Relaxed crystal structures

CsCeCuS3 (Cmcm), relaxed in r2SCAN:
{"group": "Cmcm", "cell": {"a": 4.05, "b": 15.329, "c": 10.466}, "sites": [["Cs", "4c", 0, 0.2601, 0.25], ["Ce", "4a", 0, 0, 0], ["Cu", "4c", 0, 0.5339, 0.25], ["S", "4c", 0, 0.9491, 0.25], ["S", "8f", 0, 0.3876, 0.5634]]}

BaLaCuS3 (Cmcm), relaxed in r2SCAN:
{"group": "Cmcm", "cell": {"a": 4.147, "b": 13.507, "c": 10.822}, "sites": [["Ba", "4c", 0, 0.2553, 0.25], ["La", "4a", 0, 0, 0], ["Cu", "4c", 0, 0.5323, 0.25], ["S", "4c", 0, 0.9331, 0.25], ["S", "8f", 0, 0.3648, 0.5769]]}

BaBiCuS3 (Cmcm), relaxed in r2SCAN:
{"group": "Cmcm", "cell": {"a": 4.085, "b": 13.473, "c": 10.515}, "sites": [["Ba", "4c", 0, 0.2554, 0.25], ["Bi", "4a", 0, 0, 0], ["Cu", "4c", 0, 0.5342, 0.25], ["S", "4c", 0, 0.9345, 0.25], ["S", "8f", 0, 0.364, 0.5667]]}

BaBiCuS3 (P4/nmm), relaxed in PBE:
{"group": "P4/nmm", "origin": 2, "cell": {"a": 4.023, "c": 18.114}, "sites": [["Cu", "2a", 0.75, 0.25, 0], ["S", "2c", 0.25, 0.25, 0.0737], ["Ba", "2c", 0.25, 0.25, 0.8273], ["S", "2c", 0.25, 0.25, 0.2555], ["Bi", "2c", 0.25, 0.25, 0.3961], ["S", "2c", 0.25, 0.25, 0.5844]]}

BaLaCuS3 (P21/m), relaxed in r2SCAN:
{"group": "P2_1/m", "cell": {"a": 11.144, "b": 4.121, "c": 8.86, "beta": 128.7}, "sites": [["Ba", "2e", 0.2324, 0.25, 0.5564], ["La", "2e", 0.1761, 0.25, 1.0097], ["Cu", "2e", 0.5926, 0.25, 0.0099], ["S", "2e", 0.8375, 0.25, 0.7702], ["S", "2e", 0.8585, 0.25, 0.2444], ["S", "2e", 0.4916, 0.25, 0.1783]]}

BaBiCuS3 (P21/m), relaxed in r2SCAN:
{"group": "P2_1/m", "cell": {"a": 10.783, "b": 4.057, "c": 8.717, "beta": 127.13}, "sites": [["Ba", "2e", 0.2421, 0.25, 0.5569], ["Bi", "2e", 0.1634, 0.25, -0.0047], ["Cu", "2e", 0.5868, 0.25, 0.0083], ["S", "2e", 0.8309, 0.25, 0.7731], ["S", "2e", 0.8618, 0.25, 0.2501], ["S", "2e", 0.4817, 0.25, 0.1803]]}
